Relaxed surfaces of SrIBr (P-3m1)

Miller indices refer to the conventional cell with roughly a = 4.7 Å, c = 14.1 Å. A slab's termination, or an adsorbate's site, needn't be the most stable one. Unless it was free, the lattice is the bulk crystal's, which may come from another functional.

A (0001) slab (2 Br, 2 I and 2 Sr atoms), relaxed in r2SCAN:
6
Lattice="4.683 0 0 -2.3415 4.0556 0 0 0 25.3945" pbc="T T F"
I 0 2.704 7.7
Sr 0 0 9.564
Br 2.341 1.352 11.056
Br 0 2.704 14.339
Sr 0 0 15.831
I 2.341 1.352 17.695
